Relaxed surfaces of GaCr2 (P-3m1)

Miller indices refer to the conventional cell with roughly a = 4.3 Å, c = 2.6 Å. A slab's termination, or an adsorbate's site, needn't be the most stable one. Unless it was free, the lattice is the bulk crystal's, which may come from another functional.

A (01-11) slab (20 Cr and 10 Ga atoms), relaxed in r2SCAN+rVV10:
30
Lattice="4.2157 0 0 0 8.9798 0 0 0 22.9222" pbc="T T F"
Ga 2.108 2.944 7.086
Ga 0 7.434 7.086
Cr 0 4.438 7.218
Cr 2.108 8.928 7.218
Cr 0 1.382 7.33
Cr 2.108 5.872 7.33
Ga 2.108 1.461 9.324
Cr 0 2.98 9.276
Ga 0 5.951 9.324
Cr 2.108 7.469 9.276
Cr 2.108 4.374 9.421
Cr 0 8.864 9.421
Cr 0 1.47 11.398
Cr 2.108 5.96 11.398
Cr 2.108 2.873 11.525
Ga 0 4.416 11.461
Cr 0 7.363 11.525
Ga 2.108 8.906 11.461
Cr 2.108 4.459 13.501
Cr 0 8.949 13.501
Cr 2.108 1.363 13.646
Ga 0 2.882 13.598
Cr 0 5.853 13.646
Ga 2.108 7.372 13.598
Cr 2.108 2.961 15.592
Cr 0 7.451 15.592
Cr 0 4.395 15.704
Cr 2.108 8.884 15.704
Ga 0 1.399 15.836
Ga 2.108 5.889 15.836

A (10-11) slab (20 Cr and 10 Ga atoms), relaxed in r2SCAN+rVV10:
30
Lattice="4.2157 0 0 0 8.9798 0 0 0 24.0549" pbc="T T F"
Cr 0 4.33 7.128
Cr 2.108 8.82 7.128
Ga 0 1.636 7.679
Ga 2.108 6.126 7.679
Cr 2.108 3.517 8.392
Cr 0 8.007 8.392
Cr 2.108 1.101 9.284
Cr 0 5.591 9.284
Ga 0 3.026 9.913
Ga 2.108 7.516 9.913
Cr 0 0.5 10.547
Cr 2.108 4.99 10.547
Cr 2.108 2.605 11.395
Cr 0 7.095 11.395
Ga 2.108 0.074 12.027
Ga 0 4.563 12.027
Cr 0 2.032 12.66
Cr 2.108 6.521 12.66
Cr 2.108 4.137 13.508
Cr 0 8.627 13.508
Ga 2.108 1.611 14.142
Ga 0 6.101 14.142
Cr 0 3.536 14.771
Cr 2.108 8.026 14.771
Cr 0 1.12 15.663
Cr 2.108 5.61 15.663
Ga 2.108 3.001 16.376
Ga 0 7.491 16.376
Cr 2.108 0.307 16.927
Cr 0 4.797 16.927

A (01-12) slab (36 Cr and 18 Ga atoms), relaxed in r2SCAN+rVV10:
54
Lattice="4.2157 0 0 0 15.5109 0 0 0 25.3524" pbc="T T F"
Ga 0 0.744 7.225
Cr 2.108 7.212 7.715
Cr 2.108 14.798 7.678
Cr 0 13.456 8.012
Cr 0 5.624 8.058
Ga 2.108 4.174 8.336
Ga 2.108 11.957 8.259
Cr 0 2.775 8.924
Cr 0 10.579 8.936
Cr 2.108 1.433 9.057
Cr 2.108 9.262 9.237
Ga 0 7.885 9.276
Ga 0 15.492 9.672
Cr 2.108 6.325 10.084
Cr 2.108 14.006 10.101
Cr 0 4.865 10.381
Cr 0 12.642 10.367
Ga 2.108 11.227 10.842
Ga 2.108 3.393 10.877
Cr 0 1.952 11.34
Cr 0 9.709 11.333
Cr 2.108 0.585 11.572
Cr 2.108 8.36 11.59
Ga 0 6.93 11.936
Ga 0 14.624 12.082
Cr 2.108 5.43 12.53
Cr 2.108 13.169 12.551
Cr 0 4.002 12.823
Cr 0 11.773 12.802
Ga 2.108 10.318 13.271
Ga 2.108 2.501 13.417
Cr 0 1.072 13.763
Cr 0 8.847 13.781
Cr 2.108 7.479 14.013
Cr 2.108 15.233 14.02
Ga 0 6.039 14.476
Ga 0 13.715 14.511
Cr 2.108 4.567 14.972
Cr 2.108 12.3 14.986
Cr 0 3.107 15.269
Cr 0 10.936 15.252
Ga 2.108 9.45 15.681
Cr 0 0.169 16.116
Ga 2.108 1.547 16.077
Cr 0 7.999 16.296
Cr 2.108 6.656 16.429
Cr 2.108 14.363 16.417
Ga 0 5.258 17.017
Ga 0 12.986 17.094
Cr 2.108 3.808 17.295
Cr 2.108 11.487 17.341
Cr 0 2.219 17.638
Cr 0 10.145 17.675
Ga 2.108 8.687 18.128

A (0001) slab (8 Cr and 4 Ga atoms, net moment 0.4 μB), relaxed in r2SCAN+rVV10 with the first 6 atoms held:
12
Lattice="4.2157 0 0 -2.1079 3.6509 0 0 0 23.7751" pbc="T T F"
Cr 0 2.434 9.753
Cr 2.108 1.217 10.45
Ga 0 0 11.408
Cr 0 2.434 12.367
Cr 2.108 1.217 13.063
Ga 0 0 14.022
Cr 0 2.434 7.173
Cr 2.108 1.217 8.017
Ga 0 0 8.582
Cr 0 2.434 15.027
Cr 2.108 1.217 15.634
Ga 0 0 16.606
